Relaxed structures: P212121 As2O5(101) on P41212 SiO2(101)

1 cell of As2O5(101) on 2 of SiO2(101), with [010] along [10-1]; the film is strained by +0.9% and −0.2% in the plane and +0.2% along its normal. The learned potential PET-MAD placed the film on the substrate, for up to three pairs of terminations. DFT then relaxed up to 6 Å on each side of the interface, with the rest of the substrate held and the rest of the film rigid, and the same atoms of each slab alone.

The strained slab of P212121 As2O5(101) alone (40 As and 100 O atoms), relaxed in r2SCAN+rVV10:
140
Lattice="0 8.4577 0 -9.9073 0 0 0 0 33.6" pbc="T T F"
O -6.776 3.794 6.647
O -1.251 1.763 6.783
O -9.201 7.691 6.895
O -6.861 0.907 6.977
O -6.672 6.595 7.102
O -8.968 5.159 7.392
As -7.642 7.933 7.485
As -7.22 4.957 7.638
O -4.21 5.265 7.643
O -1.64 7.468 7.605
As -0.291 6.345 7.831
O -1.377 5.001 7.906
As -1.563 0.759 7.981
O -4.978 2.308 8.006
As -2.995 4.964 8.639
As -6.385 1.48 8.667
O -3.012 0.786 8.873
O -7.502 8.432 9.119
O -0.227 0.775 9.161
O -2.707 3.338 9.2
O -7.429 2.68 9.31
O -6.862 5.179 9.308
O -9.59 6.684 9.415
As -4.019 2.186 9.534
O -5.319 0.928 9.931
O -2.884 6.104 9.916
O -4.985 3.582 10.259
As -9.872 8.106 10.488
As -6.703 3.837 10.599
O -8.512 4.274 11.007
O -1.544 7.886 11.051
O -3.323 1.859 11.181
O -9.437 1.093 11.447
O -0.996 5.218 11.417
As -2.399 6.393 11.628
O -8.883 7.117 11.683
O -6.854 2.482 11.771
O -6.187 5.139 11.809
O -3.904 7.457 11.751
As -9.294 5.437 11.926
As -3.848 0.635 12.222
O -3.34 4.947 12.153
As -4.863 4.866 12.87
O -5.351 0.735 12.98
As -9.305 1.187 13.152
O -2.513 0.863 13.255
O -1.862 6.695 13.326
O -9.777 2.81 13.406
O -4.827 3.248 13.407
As -6.363 2.202 13.46
O -7.686 0.923 13.629
O -9.1 5.337 13.604
O -5.221 6.045 14.018
O -0.156 0.019 14.09
O -7.293 3.606 14.066
As -1.951 8.075 14.468
As -8.968 3.858 14.7
O -3.651 7.815 15.007
O -5.798 1.844 15.185
O -0.836 4.198 15.16
O -3.225 5.19 15.466
O -1.875 1.097 15.582
As -4.545 6.432 15.702
O -8.982 2.468 15.821
O -1.22 7.035 15.786
O -6.057 7.476 15.793
O -8.37 5.136 15.884
As -1.631 5.403 16.025
O -5.548 4.947 16.247
As -6.056 0.635 16.317
As -7.072 4.866 16.965
O -7.559 0.735 17.075
As -1.606 1.187 17.247
O -4.721 0.863 17.35
O -4.07 6.695 17.421
O -2.077 2.81 17.501
O -7.035 3.248 17.502
As -8.571 2.202 17.555
O -9.894 0.923 17.724
O -1.401 5.337 17.698
O -7.43 6.045 18.113
O -2.364 0.019 18.185
O -9.501 3.606 18.161
As -4.159 8.075 18.563
As -1.268 3.858 18.794
O -5.859 7.815 19.102
O -8.006 1.844 19.28
O -3.044 4.198 19.255
O -5.433 5.19 19.561
O -4.083 1.097 19.677
As -6.754 6.432 19.797
O -1.283 2.468 19.916
O -3.429 7.035 19.881
O -8.264 7.476 19.888
O -0.67 5.136 19.979
As -3.839 5.403 20.12
O -7.756 4.947 20.342
As -8.264 0.635 20.412
As -9.28 4.866 21.06
O -9.767 0.735 21.169
As -3.814 1.187 21.342
O -6.933 0.883 21.46
O -6.285 6.692 21.515
O -4.247 2.831 21.558
O -9.261 3.249 21.613
As -0.872 2.213 21.653
O -2.196 0.956 21.84
O -3.604 5.36 21.789
O -9.643 6.027 22.186
O -4.581 0.017 22.257
O -1.793 3.615 22.277
As -6.376 8.077 22.679
As -3.479 3.896 22.852
O -8.094 7.774 23.114
O -5.311 4.186 23.304
O -0.315 1.871 23.454
O -0.774 7.523 23.69
O -6.273 0.99 23.892
O -3.534 2.416 23.898
O -7.722 5.221 23.922
As -9.102 6.482 23.855
O -5.591 6.99 23.961
O -2.986 5.038 24.14
As -6.054 5.383 24.221
As -0.576 0.549 24.454
O -0.137 5.072 24.516
As -1.676 4.99 25.307
O -9.048 0.208 25.438
O -1.896 0.806 25.508
As -3.044 2.204 25.524
As -5.943 0.921 25.587
O -1.586 3.249 25.614
O -8.987 7.227 25.556
O -6.347 2.618 25.833
O -4.215 0.907 25.879
O -5.729 5.176 25.882
O -1.975 5.996 26.517
O -3.833 3.337 26.629
O -6.608 8.324 26.589
As -5.552 3.741 26.965
